Relaxed structures: amorphous SiO2/HfO2 with an oxide layer of 75% Al and 25% Yb

Each slab has the added oxide between SiO2 below and HfO2 above. Learned potentials melted, quenched and relaxed it. DFT then relaxed only its middle, for up to 12 steps.

A slab (Al6Hf24O108Si24Yb2), relaxed in r2SCAN:
164
Lattice="10.5 0 0 0 10.5 0 0 0 29" pbc="T T F"
O 5.676 0.878 5.294
O 5.989 3.707 5.426
O 4.788 8.552 5.51
O 7.83 5.786 5.702
O 5.156 6.067 6.057
O -0.001 6.681 6.149
Si 5.198 10.013 6.113
Si 5.959 2.256 6.176
Si 6.423 5.077 6.202
O 2.629 6.923 6.189
Si 4.192 7.309 6.416
O 8.448 8.192 6.55
O 2.158 2.069 6.571
O 1.403 4.589 6.566
Si 8.938 6.659 6.556
O 8.978 0.225 6.784
O 7.445 2.252 6.8
O 3.774 10.405 6.782
Si 1.363 6.176 6.889
O 10.113 2.678 7.092
O 6.44 9.789 7.134
O 4.737 2.256 7.276
Si 1.163 3.161 7.252
Si 8.029 9.513 7.342
Si 3.377 1.341 7.366
Si 8.837 1.728 7.397
O 6.666 4.734 7.796
O 4.245 7.67 8.014
O 8.926 6.031 8.067
O 1.363 6.406 8.517
O 6.693 7.176 8.637
O 1.645 3.34 8.808
Si 7.486 5.762 8.75
O 2.813 1.052 8.864
O 8.643 1.626 9.004
O 8.263 9.516 8.953
Si 5.213 7.354 9.254
Si 9.147 0.261 9.753
O 0.238 0.786 9.752
O 4.266 3.156 9.932
O 4.93 5.897 9.913
Si 0.925 2.299 10.017
Si 1.568 6.406 10.143
Si 3.528 1.726 10.218
O 5.046 8.628 10.174
O 7.612 5.312 10.301
O 2.593 5.213 10.477
Si 4.1 4.661 10.6
O 10.29 3.221 10.742
O 0.14 5.877 10.689
O 4.492 0.636 10.936
O 2.167 2.046 11.044
O 1.934 7.73 11.064
O 8.268 7.655 11.321
O 8.805 10.307 11.283
Si 4.893 9.63 11.412
Si 10.427 4.58 11.619
Si 7.96 6.078 11.687
Si 7.927 9.12 11.966
O 6.39 9.623 12.043
O 4.542 4.471 12.108
O 9.06 5.07 12.4
O 3.824 9.003 12.431
Si 2.274 8.44 12.556
O 1.063 4.35 12.709
O 1.358 9.802 12.775
O 6.878 6.241 12.901
O 8.266 8.864 13.569
O 1.427 1.954 13.787
O 2.198 7.451 13.841
Yb 5.445 4.468 13.866
O 7.312 3.462 13.974
Si 1.202 0.345 14.06
Si 1.344 3.557 14.104
O 10.237 0.095 14.722
Hf 7.439 7.207 14.651
Al 8.795 4.135 14.837
O 2.588 4.366 14.793
Al 8.62 10.04 14.931
O 0.005 3.801 15.013
O 2.43 10.488 15.049
O 7.354 0.67 15.099
O 5.731 6.21 15.146
O 8.586 5.858 15.188
Al 6.903 2.291 15.328
O 5.29 3.07 15.74
Yb 2.315 6.339 15.676
O 8.196 8.641 16.116
O 8.164 3.178 16.209
Al 2.633 9.289 16.203
O 3.827 7.958 16.452
O 1.233 8.313 16.599
Al 5.601 5.788 16.779
O 4.081 5.215 17.384
O 1.669 5.21 17.584
Hf 4.71 3.132 17.702
O 6.243 7.127 17.708
O 6.431 1.941 17.801
O 2.755 2.51 17.843
O 6.465 4.563 17.808
O 3.081 10.052 17.791
O 9.874 1.981 17.884
O 9.638 4.548 17.991
Hf 0.919 3.408 18.113
Hf 7.904 8.375 18.121
O 6.216 9.586 18.099
Hf 8.113 3.146 18.168
Al 1 8.385 18.318
Hf 4.461 8.473 18.326
O 9.936 7.588 18.49
O 2.39 7.543 18.963
Hf 2.916 5.666 19.208
Hf 2.843 0.825 19.329
Hf 6.309 0.64 19.368
O 4.598 1.771 19.389
Hf 9.626 5.839 19.444
Hf 9.878 0.787 19.495
Hf 6.238 5.76 19.485
O 0.876 9.786 19.498
O 7.878 6.949 19.598
O 4.636 6.951 19.645
O 8.295 9.751 19.595
O 8.066 1.75 19.723
O 1.099 1.906 19.704
O 4.565 4.391 19.802
O 8.014 4.467 19.908
O 1.049 4.647 19.871
O 4.472 9.81 19.93
O 2.804 0.39 21.506
O 6.304 0.393 21.506
O 9.797 0.395 21.507
O 2.805 5.64 21.505
O 6.303 5.643 21.504
O 9.796 5.644 21.505
O 2.809 3.114 21.697
O 6.309 3.116 21.702
O 9.808 3.118 21.703
O 2.81 8.364 21.698
O 6.31 8.367 21.703
O 9.807 8.368 21.703
Hf 1.059 4.23 21.989
Hf 4.559 4.231 21.989
Hf 8.057 4.234 21.992
Hf 1.059 9.48 21.99
Hf 4.56 9.481 21.99
Hf 8.058 9.484 21.994
Hf 2.809 1.645 23.089
Hf 6.309 1.646 23.092
Hf 9.808 1.648 23.091
Hf 2.809 6.894 23.087
Hf 6.309 6.894 23.091
Hf 9.808 6.897 23.09
O 1.056 0.351 23.459
O 4.559 0.351 23.462
O 8.054 0.354 23.466
O 1.061 2.792 23.515
O 4.557 2.793 23.516
O 8.06 2.796 23.518
O 1.056 5.601 23.457
O 4.558 5.6 23.461
O 8.054 5.604 23.464
O 1.061 8.042 23.515
O 4.558 8.042 23.516
O 8.06 8.045 23.518

A slab (Al6Hf24O108Si24Yb2), relaxed in r2SCAN:
164
Lattice="10.5 0 0 0 10.5 0 0 0 28" pbc="T T F"
O 1.223 1.496 5.127
O 0.797 4.043 5.12
O 8.543 4.627 5.096
O 10.306 6.548 5.118
O 3.434 2.932 5.411
O 5.775 4.204 5.357
O 0.224 9.252 5.456
Si 10.056 5 5.6
Si 1.808 2.898 5.736
Si 1.114 0.074 5.908
Si 7.151 4.893 5.92
O 2.092 7.518 5.948
O 6.842 6.506 5.952
Si 0.482 7.724 6
O 2.669 10.062 5.962
Si 4.738 3.371 6.314
O 4.549 8.046 6.258
Si 3.081 8.616 6.596
Si 5.918 7.465 6.889
O 5.706 2.26 7.084
O 10.038 4.964 7.231
O 0.391 0.531 7.276
O 1.788 3.089 7.373
O 7.397 4.171 7.367
O 6.677 8.809 7.371
O 8.363 1.619 7.461
O 4.088 4.281 7.51
O 0.072 7.45 7.575
Si 7.131 2.637 7.851
Si 9.507 0.617 8.084
Si 2.647 4.184 8.246
O 1.87 5.605 8.235
O 5.611 6.534 8.181
O 2.691 8.867 8.161
O 8.942 9.605 8.188
Si 0.286 5.98 8.256
Si 7.537 9.067 8.716
O 6.902 2.476 9.42
O 7.601 7.656 9.53
O 6.702 10.259 9.503
O 9.949 1.23 9.55
O 3.014 3.603 9.7
Si 6.269 6.7 9.655
Si 2.17 8.709 9.683
O 10.267 5.927 9.81
O 0.83 9.569 9.842
O 2.115 1.273 10.199
Si 6.379 1.182 10.286
O 1.85 7.253 10.269
Si 0.68 0.563 10.425
O 4.755 1.515 10.434
O 6.505 5.296 10.393
O 5.243 7.584 10.527
Si 3.328 2.27 10.582
O 3.246 9.21 10.806
Si 0.659 6.506 11.088
O 7.284 1.197 11.59
Si 4.455 8.49 11.551
O 0.21 0.625 11.944
Si 6.709 4.706 11.9
O 1.42 5.361 11.939
O 8.221 4.074 11.996
O 3.072 2.849 12.094
O 10.367 7.375 12.199
O 5.248 9.738 12.208
Yb 9.071 1.668 12.46
O 5.547 3.761 12.452
Al 1.77 3.883 12.723
O 6.722 6.064 12.863
O 4.266 7.428 12.876
O 0.129 3.325 13.074
Al 9.309 4.465 13.309
Al 4.32 3.21 13.622
Si 5.701 6.944 13.725
Si 5.761 9.805 13.729
Al 10.136 7.488 13.943
O 6.557 0.627 14.048
O 2.908 4.376 14.04
O 6.44 8.357 14.05
O 3.643 1.665 14.176
O 9.527 5.835 14.327
O 9.157 1.19 14.595
O 8.263 3.679 14.564
Yb 2.91 6.425 14.582
O 9.188 8.749 14.697
O 4.457 9.744 14.787
O 4.996 6.176 14.948
O 1.182 7.678 14.904
Si 3.337 0.453 15.087
O 1.77 10.423 15.111
O 5.522 3.214 15.161
Hf 7.273 2.027 15.255
Al 0.154 0.806 15.395
Hf 8.568 4.961 16.12
Al 1.472 8.821 16.285
O 0.514 2.161 16.514
Hf 8.512 8.963 16.493
O 3.077 5.591 16.646
O 8.899 6.938 16.557
O 6.821 0.378 16.665
O 3.705 0.564 16.68
O 6.624 8.281 16.725
O 3.273 8.399 16.651
O 10.404 10.071 16.734
O 3.261 3.113 16.821
Hf 4.921 4.389 16.76
O 6.727 5.411 16.783
O 7.862 2.868 17.032
O 10.347 4.948 16.979
Hf 5.035 9.423 17.127
Hf 1.576 4.043 17.297
O 1.194 7.824 17.764
O 5.278 2.835 18.156
Hf 3.216 6.941 18.215
Hf 0.149 1.173 18.279
Hf 6.923 1.572 18.291
Hf 3.47 1.736 18.308
Hf 10.109 6.696 18.282
Hf 6.864 6.865 18.251
O 4.971 8.042 18.534
O 8.636 8.19 18.502
O 4.926 5.55 18.587
O 1.768 0.192 18.729
O 5.135 0.29 18.723
O 8.696 0.608 18.709
O 1.59 2.724 18.742
O 1.634 5.503 18.779
O 8.465 5.515 18.794
O 3.355 1.438 20.371
O 6.86 1.438 20.371
O 10.348 1.442 20.376
O 3.364 6.693 20.377
O 6.859 6.691 20.38
O 10.358 6.694 20.385
O 3.359 4.165 20.562
O 6.858 4.163 20.571
O 10.355 4.168 20.574
O 3.354 9.413 20.57
O 6.858 9.41 20.572
O 10.354 9.413 20.577
Hf 1.604 0.03 20.859
Hf 5.107 0.027 20.854
Hf 8.604 0.03 20.86
Hf 1.609 5.284 20.861
Hf 5.109 5.282 20.859
Hf 8.606 5.283 20.866
Hf 3.357 2.695 21.953
Hf 6.855 2.691 21.957
Hf 10.354 2.695 21.961
Hf 3.357 7.944 21.963
Hf 6.856 7.943 21.967
Hf 10.356 7.946 21.97
O 1.604 1.403 22.327
O 5.107 1.399 22.323
O 8.602 1.4 22.334
O 5.107 6.649 22.336
O 1.615 6.652 22.335
O 8.605 6.651 22.342
O 1.609 3.843 22.383
O 5.103 3.841 22.383
O 8.604 3.842 22.391
O 1.606 9.095 22.391
O 5.106 9.093 22.387
O 8.604 9.094 22.395

A slab (Al6Hf24O108Si24Yb2), relaxed in r2SCAN:
164
Lattice="10.5 0 0 0 10.5 0 0 0 29" pbc="T T F"
O 5.078 5.465 5.437
O 4.267 8.167 5.383
O 4.216 2.88 5.512
O 3.462 0.288 5.626
O 9.48 2.924 5.823
O 1.594 2.156 5.905
O 6.843 3.628 5.876
O 1.657 8.867 6.022
Si 5.261 3.991 6.137
Si 5.203 6.975 6.062
Si 3.259 9.254 6.133
Si 3.172 1.799 6.182
O 6.788 7.422 6.165
O 10.28 0.239 6.258
O 8.656 5.58 6.346
O 9.494 8.159 6.394
Si 0.085 1.847 6.455
Si 8.335 3.964 6.45
Si 0.212 9.227 6.746
Si 8.275 7.118 6.826
O 4.516 6.729 7.502
O 4.916 3.97 7.749
O 3.715 9.208 7.704
O 3.427 1.845 7.793
O 8.313 3.641 8.031
O 0.013 2.103 8.056
O 8.092 7.309 8.447
O 0.502 9.185 8.364
Si 3.869 7.798 8.502
Si 4.4 2.756 8.722
Si 9.313 2.744 8.924
O 2.362 7.375 8.93
O 5.733 1.923 9.117
O 8.695 1.315 9.369
Si 1.131 8.226 9.491
O 4.852 8.095 9.717
Si 8.793 7.711 9.849
O 10.36 7.288 9.934
O 3.412 3.07 10.018
O 8.592 9.28 10.137
O 9.72 3.656 10.159
O 5.048 5.418 10.52
Si 8.653 0.327 10.625
Si 5.957 1.614 10.743
O 1.7 9.034 10.768
O 8.059 6.881 11.121
O 7.231 0.775 11.221
O 4.825 0.588 11.345
Yb 5.678 7.273 11.332
Si 2.706 3.145 11.488
O 6.042 3.072 11.477
O 1.43 4.302 11.607
Si 5.168 4.419 11.747
O 9.759 0.569 11.786
Al 10.084 3.903 11.773
O 2.098 1.817 12.104
Si 2.374 8.595 12.174
O 4.023 8.732 12.236
O 10.167 5.733 12.345
O 2.081 6.981 12.341
O 3.785 3.88 12.429
Si 5.042 10.031 12.585
Si 1.342 5.616 12.703
Si 8.833 6.76 12.652
O 6.392 9.127 12.741
O 5.691 5.538 12.841
O 9.396 2.878 12.938
O 9.059 8.243 13.129
Si 9.434 1.286 13.275
O 1.865 9.566 13.303
Al 1.769 0.772 13.454
O 8.008 5.827 13.64
O 4.697 0.435 13.871
O 8.199 0.509 13.906
Al 7.814 9.298 13.944
O 1.546 4.982 14.111
O 0.242 1.066 14.254
Si 6.523 5.472 14.27
O 6.422 3.98 14.779
O 2.552 1.17 15.03
O 5.957 6.571 15.244
Si 4.167 0.852 15.357
O 7.535 8.707 15.502
O 4.71 2.233 16.022
Hf 1.383 4.766 16.114
Al 1.09 1.29 16.172
O 0.348 2.911 16.328
Al 6.01 3.427 16.341
O 4.386 10.114 16.315
O 10.395 5.879 16.382
O 3.13 5.62 16.495
Al 6.836 7.47 16.492
O 10.329 0.536 17.141
O 7.484 3.191 17.222
O 7.483 5.871 17.355
O 2.309 1.085 17.635
Hf 9.246 2.418 17.706
O 5.439 7.843 17.667
O 5.225 4.224 17.8
O 0.093 8.077 17.895
O 8.04 8.107 17.937
O 8.037 0.745 17.991
O 1.905 4.11 18.044
Hf 9.41 6.395 18.003
O 2.92 8.05 17.999
Yb 3.666 2.739 18.122
Hf 4.038 6.293 18.113
Hf 4.189 9.65 18.227
Hf 9.337 9.647 18.272
O 9.416 4.333 18.555
O 4.986 1.169 18.654
Hf 7.079 4.587 18.969
O 10.49 2.272 19.383
Hf 1.478 7.909 19.408
Hf 6.742 0.806 19.503
Hf 1.442 0.863 19.501
O 5.635 6.042 19.483
O 0.341 6.181 19.528
Hf 6.708 7.765 19.479
Hf 0.8 4.206 19.624
O 5.615 9.472 19.61
O 0.275 9.746 19.687
O 7.607 2.682 19.823
O 2.895 6.272 19.821
O 8.134 6.222 19.895
O 2.831 9.776 19.856
O 2.622 2.588 19.976
O 8.086 9.648 19.962
O 1.598 0.908 21.553
O 6.848 0.905 21.554
O 1.598 4.406 21.555
O 6.846 4.408 21.555
O 1.598 7.908 21.553
O 6.848 7.903 21.553
O 4.126 0.908 21.754
O 9.378 0.904 21.753
O 4.126 4.41 21.754
O 9.376 4.402 21.754
O 4.127 7.908 21.752
O 9.376 7.905 21.751
Hf 3.015 2.659 22.038
Hf 8.265 2.653 22.039
Hf 3.015 6.159 22.039
Hf 8.265 6.154 22.038
Hf 3.015 9.657 22.038
Hf 8.266 9.656 22.038
Hf 0.354 0.903 23.141
Hf 5.601 0.906 23.141
Hf 0.352 4.402 23.141
Hf 5.6 4.407 23.142
Hf 0.351 7.903 23.14
Hf 5.603 7.906 23.14
O 1.649 2.655 23.511
O 6.896 2.655 23.51
O 1.649 6.157 23.512
O 6.9 6.159 23.513
O 1.649 9.655 23.511
O 6.898 9.659 23.51
O 4.455 2.66 23.566
O 9.708 2.653 23.566
O 4.458 6.16 23.565
O 9.709 6.154 23.563
O 4.457 9.656 23.565
O 9.708 9.654 23.565

A slab (Al6Hf24O108Si24Yb2), relaxed in r2SCAN:
164
Lattice="10.5 0 0 0 10.5 0 0 0 28" pbc="T T F"
O 6.141 0.869 5.119
O 4.824 8.987 5.24
O 6.362 3.542 5.346
O 5.346 5.989 5.297
O 8.602 1.873 5.406
O 3.577 0.885 5.739
Si 7.016 2.098 5.746
Si 4.957 0.007 5.847
O 0.947 1.643 5.88
O 10.083 3.88 5.869
O 9.335 6.486 5.93
Si 5.143 7.518 5.907
O 1.465 5.712 5.973
Si 9.977 2.309 6.215
Si 5.979 4.816 6.275
Si 10.425 5.354 6.425
O 6.708 7.78 6.387
O 1.809 9.721 6.532
Si 2.174 0.802 6.56
Si 7.979 6.825 6.805
O 3.753 7.246 6.77
O 7.331 5.355 6.995
Si 2.366 6.455 7.124
O 6.782 2.084 7.358
O 5.356 10.391 7.445
O 5.014 4.557 7.556
O 1.222 7.476 7.669
O 9.706 1.882 7.761
Si 1.21 9.049 7.879
O 10.347 5.186 8.041
O 8.545 7.534 8.125
Si 6.513 0.741 8.216
O 2.41 1.189 8.156
O 10.334 9.829 8.154
O 7.905 10.429 8.234
O 2.702 5.34 8.251
Si 9.359 0.531 8.595
Si 4.13 4.897 8.872
O 2.262 9.308 9.09
Si 2.276 0.349 9.611
Si 10.321 5.006 9.622
O 5.057 6 9.602
O 6.024 1.002 9.749
Si 8.714 7.524 9.755
O 3.622 3.757 9.896
O 9.269 1.138 10.081
O 9.624 3.646 10.212
O 1.268 5.143 10.31
O 9.326 6.091 10.288
O 7.205 7.526 10.349
O 9.81 8.568 10.347
O 3.527 0.708 10.503
O 0.911 0.276 10.597
O 1.373 2.589 10.617
Si 10.275 2.189 10.838
Si 2.26 3.945 10.774
Si 6.115 6.351 10.792
Si 5.045 0.676 11.009
O 6.867 5.098 11.402
Si 0.219 9.451 11.445
O 5.335 9.691 11.605
O 5.172 7.076 11.888
O 1.588 8.81 12.034
O 5.166 1.696 12.241
O 2.741 4.336 12.249
Yb 8.626 4.375 12.217
O 9.722 2.339 12.338
O 9.645 9.87 12.549
Si 5.268 8.47 12.655
O 10.492 4.78 13.287
Al 2.308 8.682 13.606
Si 2.701 3.649 13.699
O 6.557 8.556 13.664
O 1.597 2.504 13.806
O 4.057 8.414 13.773
Si 4.907 1.814 13.873
Yb 8.16 10.089 14.007
O 4.213 3.284 14.119
O 8.33 3.74 14.182
Hf 10.19 2.854 14.349
O 1.15 7.428 14.279
O 3.907 0.729 14.487
O 6.371 1.791 14.498
Al 0.735 5.764 14.486
O 8.902 1.354 14.847
O 2.289 4.82 14.848
O 1.825 9.712 14.995
Al 7.533 2.708 15.412
Al 0.536 8.583 15.476
O 9.538 9.43 15.469
Hf 5.677 8.361 15.601
O 10.304 5.604 15.95
O 6.815 9.926 15.987
Hf 2.966 0.451 16.298
O 10.314 2.562 16.388
Al 2.78 4.145 16.447
O 2.419 2.446 16.543
O 4.187 9.273 16.505
O 7.288 4.068 16.615
O 7.163 7.24 16.642
O 4.635 6.898 16.733
Hf 9.501 0.582 16.804
O 7.653 1.63 17.01
O 4.705 1.276 17.081
O 4.388 4.267 17.068
O 0.775 7.888 17.063
O 0.949 0.331 17.337
Al 6.24 0.455 17.439
Hf 6.019 5.521 17.37
O 1.741 4.558 17.808
Hf 0.21 5.877 17.806
Hf 0.844 2.699 18.196
O 9.217 9.571 18.185
O 9.685 4.235 18.437
Hf 4.186 8.219 18.37
Hf 7.745 8.226 18.403
O 6.088 9.427 18.41
Hf 4.501 2.747 18.46
Hf 7.92 3.142 18.452
O 2.865 9.75 18.523
Hf 1.044 9.067 18.632
O 9.583 1.704 18.829
O 6.158 4.176 18.87
O 6.043 6.893 18.937
O 9.404 6.978 18.899
O 2.44 7.22 18.904
O 6.186 1.645 18.955
O 2.625 2.006 18.991
O 0.815 2.929 20.545
O 4.309 2.931 20.543
O 7.817 2.928 20.542
O 0.814 8.178 20.54
O 4.309 8.181 20.54
O 7.817 8.179 20.538
O 0.818 0.402 20.735
O 4.317 0.406 20.734
O 7.818 0.404 20.736
O 0.82 5.651 20.736
O 4.317 5.654 20.735
O 7.819 5.652 20.73
Hf 2.567 1.523 21.028
Hf 6.069 1.52 21.026
Hf 9.569 1.52 21.028
Hf 2.567 6.771 21.026
Hf 6.069 6.77 21.021
Hf 9.57 6.769 21.023
Hf 0.818 4.185 22.129
Hf 4.317 4.188 22.127
Hf 7.819 4.186 22.123
Hf 0.817 9.434 22.125
Hf 4.317 9.437 22.124
Hf 7.818 9.433 22.123
O 2.567 2.895 22.5
O 6.067 2.896 22.494
O 9.568 2.893 22.498
O 2.565 8.145 22.496
O 6.068 8.144 22.489
O 9.567 8.142 22.492
O 2.569 0.086 22.554
O 6.067 0.085 22.553
O 9.569 0.083 22.555
O 2.57 5.337 22.556
O 6.071 5.336 22.55
O 9.567 5.336 22.552

A slab (Al6Hf24O108Si24Yb2), relaxed in r2SCAN:
164
Lattice="10.5 0 0 0 10.5 0 0 0 29" pbc="T T F"
O 1.266 4.502 5.395
O 0.423 7.21 5.503
O 9.204 5.132 5.572
O 2.024 1.841 5.72
O 6.231 4.824 5.76
O 7.524 7.031 5.828
O 1.295 9.807 5.788
O 9.134 9.117 5.943
O 6.347 9.361 5.91
Si 0.225 5.643 5.959
O 3.734 3.728 6.104
Si 2.143 3.384 6.224
Si 7.704 5.474 6.166
Si 0.193 8.676 6.228
O 3.873 10.435 6.312
Si 7.675 8.526 6.39
Si 2.305 0.413 6.454
Si 4.957 4.532 6.788
Si 5.14 9.681 6.985
O 4.251 5.845 7.427
O 0.579 5.734 7.553
O 7.866 5.01 7.715
O 4.654 8.32 7.724
O 1.551 3.405 7.766
O 0.396 8.59 7.82
O 2.048 0.667 8.037
O 5.615 3.677 8.005
O 7.579 8.41 8.015
O 5.914 10.472 8.187
O 7.849 2.363 8.454
Si 7.139 3.821 8.534
Si 4.088 7.032 8.514
Si 1.022 4.642 8.678
O 2.556 7.418 8.864
Si 7.001 9.549 9.01
O 10.209 1.252 9.116
Si 1.189 8.236 9.168
Si 1.184 0.656 9.383
O 2.46 4.809 9.547
Si 8.696 1.536 9.636
O 8.07 0.034 9.657
O 5.036 6.74 9.756
O 10.484 4.72 9.941
O 0.262 7.295 10.043
O 1.325 9.636 9.961
O 6.738 4.136 10.096
O 1.904 1.619 10.398
O 4.427 2.524 10.419
O 6.304 8.89 10.391
Si 5.471 3.635 11.034
Si 0.317 5.998 10.975
Si 5.85 7.396 10.965
O 8.623 2.217 11.083
Si 2.825 4.75 11.157
Si 3.135 2.023 11.326
O 4.45 4.912 11.39
O 7.097 6.495 11.416
O 1.767 5.858 11.722
O 2.528 3.388 11.984
O 9.686 6.269 12.034
O 4.871 7.823 12.205
O 3.566 0.839 12.289
O 6.164 2.921 12.286
Al 7.887 2.944 12.501
Si 8.197 6.105 12.564
Yb 5.074 10.053 12.58
O 8.19 4.588 13.132
O 7.957 7.183 13.732
O 6.507 0.205 13.884
Al 4.308 7.361 13.865
O 8.454 2.18 14.025
O 4.302 9.142 14.387
Si 7.83 0.796 14.64
O 5.557 6.43 14.593
O 2.785 7.012 14.59
O 8.945 10.195 14.825
Si 7 6.977 15.027
O 6.618 3.613 15.192
O 0.066 4.194 15.396
Hf 8.597 3.998 15.473
O 3.318 3.788 15.644
O 0.836 9.362 15.674
O 6.837 8.387 15.788
Hf 2.51 8.495 15.808
O 7.834 5.936 16
Hf 5.572 9.928 16.024
O 7.109 1.031 16.097
Al 1.626 3.865 16.108
O 4.177 1.145 16.227
Hf 5.102 3.226 16.24
Al 9.742 9.621 16.222
O 1.48 2.097 16.711
O 4.148 8.835 16.98
Si 2.918 1.42 17.208
O 8.683 3.15 17.307
O 9.161 8.384 17.377
O 5.41 4.769 17.485
O 2.049 7.459 17.51
O 9.617 0.363 17.631
O 1.895 4.921 17.64
O 2.165 0.091 17.82
Yb 4.043 6.406 17.862
O 6.264 10.143 17.922
O 5.856 2.389 18.037
O 9.646 5.738 18.003
Hf 7.898 6.865 17.974
Hf 7.564 1.349 18.148
O 5.95 7.236 18.117
Al 0.613 1.151 18.247
O 3.295 2.421 18.441
Al 0.766 6.44 18.376
O 0.468 2.723 19.102
Hf 9.343 4.021 19.154
Hf 2.256 3.858 19.336
Hf 6.005 3.972 19.253
Hf 5.675 8.868 19.345
Hf 2.441 9.1 19.303
Hf 9.423 9.282 19.292
O 0.563 7.979 19.384
O 7.572 5.314 19.508
O 3.894 7.748 19.527
O 7.752 2.813 19.609
O 7.784 8.098 19.56
O 4.072 4.935 19.68
O 0.618 0.064 19.75
O 7.915 0.175 19.768
O 0.727 5.245 19.807
O 4.115 10.262 19.79
O 2.392 4.073 21.383
O 5.895 4.065 21.386
O 9.391 4.068 21.384
O 2.387 9.319 21.383
O 5.893 9.316 21.388
O 9.383 9.319 21.387
O 2.392 1.343 21.585
O 5.892 1.34 21.592
O 9.39 1.344 21.587
O 2.39 6.595 21.569
O 5.889 6.589 21.577
O 9.387 6.593 21.573
Hf 0.639 0.229 21.872
Hf 4.14 0.229 21.879
Hf 7.641 0.226 21.88
Hf 0.638 5.478 21.861
Hf 4.138 5.476 21.867
Hf 7.639 5.474 21.867
Hf 2.392 2.815 22.969
Hf 5.893 2.811 22.974
Hf 9.393 2.814 22.971
Hf 2.388 8.059 22.962
Hf 5.89 8.057 22.967
Hf 9.388 8.058 22.965
O 0.641 4.104 23.334
O 4.139 4.102 23.339
O 7.644 4.102 23.341
O 0.635 9.348 23.337
O 4.135 9.347 23.341
O 7.637 9.346 23.347
O 0.643 1.663 23.4
O 4.141 1.663 23.405
O 7.643 1.661 23.408
O 0.64 6.908 23.389
O 4.136 6.907 23.393
O 7.638 6.905 23.393

A slab (Al6Hf24O108Si24Yb2), relaxed in r2SCAN:
164
Lattice="10.5 0 0 0 10.5 0 0 0 29" pbc="T T F"
O 4.432 2.27 5.317
O 1.666 3.479 5.434
O 6.175 0.134 5.602
O 7.003 2.709 5.734
O 9.395 3.806 5.661
Si 5.783 1.675 6.044
Si 3.135 2.977 6.05
O 8.606 9.774 5.986
O 7.207 5.324 6.277
O 6.801 7.912 6.259
O 0.163 8.031 6.309
Si 0.353 3.848 6.385
Si 7.929 3.869 6.387
Si 7.053 9.508 6.428
O 0.58 0.2 6.542
O 3.737 4.37 6.615
Si 10.016 9.482 6.725
O 2.503 6.864 6.761
O 0.433 5.36 7.002
O 2.725 1.775 7.055
Si 6.63 6.561 7.164
Si 0.928 6.899 7.215
Si 3.577 5.791 7.361
Si 1.262 1.297 7.545
O 0.365 2.667 7.532
O 5.041 6.431 7.452
O 5.627 1.62 7.678
O 8.175 3.65 7.974
O 6.676 9.743 8.001
O 9.646 9.429 8.293
O 7.392 6.573 8.608
Si 6.426 0.661 8.736
O 2.892 5.455 8.792
O 0.65 7.372 8.77
O 1.536 0.612 8.973
O 7.923 1.244 8.999
Si 7.939 2.852 9.38
Si 10.265 8.557 9.503
O 9.531 5.48 9.78
Si 8.302 6.53 9.944
O 5.431 0.451 9.959
O 2.916 8.702 9.967
O 6.521 3.286 10.148
Si 2.6 4.819 10.224
Si 2.055 10.105 10.161
O 9.003 7.952 10.277
O 9.186 3.034 10.404
O 1.188 4.03 10.36
O 3.834 3.803 10.497
O 0.616 9.438 10.588
Si 10.129 4.318 10.711
O 4.813 7.133 10.818
Si 3.297 7.541 11.052
O 3.04 0.443 11.163
Si 5.258 3.451 11.217
O 2.442 6.147 11.165
O 7.47 6.121 11.215
Si 4.681 0.547 11.379
Al 5.904 6.259 11.808
O 5.028 2.028 11.989
O 5.458 4.639 12.301
O 9.999 4.739 12.289
O 5.285 9.902 12.3
O 2.985 8.141 12.582
O 5.867 7.151 13.342
Al 6.046 8.91 13.454
Si 10.227 4.392 13.83
O 0.178 2.821 13.901
Si 3.14 8.048 14.147
O 7.37 9.41 14.388
O 0.882 5.295 14.524
O 4.444 8.944 14.622
O 8.876 4.656 14.802
O 6.21 3.848 14.936
Yb 5.447 5.827 14.923
O 3.347 6.595 14.898
O 1.825 8.541 15.017
O 5.437 0.724 15.146
O 8.629 1.84 15.14
Si 10.278 1.901 15.168
O 0.362 0.414 15.311
Al 5.28 2.447 15.494
Al 7.816 3.372 15.722
Hf 1.354 6.614 15.82
Si 4.657 10.017 15.873
Yb 7.653 0.04 15.971
O 7.025 6.722 15.98
O 9.938 7.034 16.115
O 3.73 2.782 16.159
Al 8.564 5.888 16.223
Al 1.52 9.992 16.228
O 3.217 10.462 16.416
O 0.086 2.771 16.5
O 6.675 2.221 16.629
O 5.68 9.233 16.872
O 8.217 4.355 17.216
O 1.119 8.877 17.535
O 8.511 9.162 17.653
O 1.224 6.147 17.763
O 5.133 6.306 17.781
O 1.411 0.87 17.912
Hf 3.216 2.06 17.893
Hf 6.608 7.628 17.865
O 4.963 0.948 18.137
O 8.404 6.622 18.08
O 8.483 1.379 18.221
Hf 10.111 7.747 18.197
Hf 10.421 2.311 18.398
Hf 6.453 2.324 18.579
O 1.826 3.346 18.686
O 4.623 3.406 18.679
Hf 8.391 5.117 19.439
Hf 5.012 5.207 19.445
O 3.22 8.993 19.445
O 6.588 9.058 19.398
O 10.009 3.928 19.476
Hf 1.361 5.104 19.476
Hf 1.534 10.063 19.501
Hf 8.44 10.255 19.457
Hf 4.831 10.08 19.594
O 6.842 3.916 19.681
O 10.165 9.076 19.702
O 3.172 5.9 19.949
O 6.672 6.413 19.925
O 10.216 6.407 19.911
O 3.131 1.013 19.954
O 6.703 0.993 20.048
O 10.278 1.033 19.998
O 1.439 5.129 21.605
O 4.938 5.132 21.603
O 8.447 5.13 21.605
O 1.44 10.379 21.604
O 4.941 10.383 21.604
O 8.447 10.379 21.605
O 1.439 2.407 21.8
O 4.936 2.41 21.797
O 8.437 2.408 21.802
O 1.436 7.657 21.804
O 4.936 7.659 21.8
O 8.433 7.656 21.803
Hf 3.187 1.296 22.088
Hf 6.686 1.298 22.089
Hf 10.188 1.294 22.088
Hf 3.185 6.547 22.09
Hf 6.684 6.546 22.091
Hf 10.185 6.544 22.091
Hf 1.439 3.881 23.189
Hf 4.937 3.882 23.188
Hf 8.44 3.881 23.189
Hf 1.437 9.132 23.19
Hf 4.936 9.132 23.189
Hf 8.437 9.131 23.19
O 3.189 2.735 23.614
O 6.685 2.736 23.613
O 10.188 2.735 23.612
O 3.187 5.177 23.562
O 6.688 5.175 23.56
O 10.189 5.175 23.564
O 3.187 7.987 23.615
O 6.683 7.985 23.617
O 10.184 7.984 23.614
O 3.186 10.427 23.56
O 6.689 10.426 23.559
O 10.189 10.425 23.562
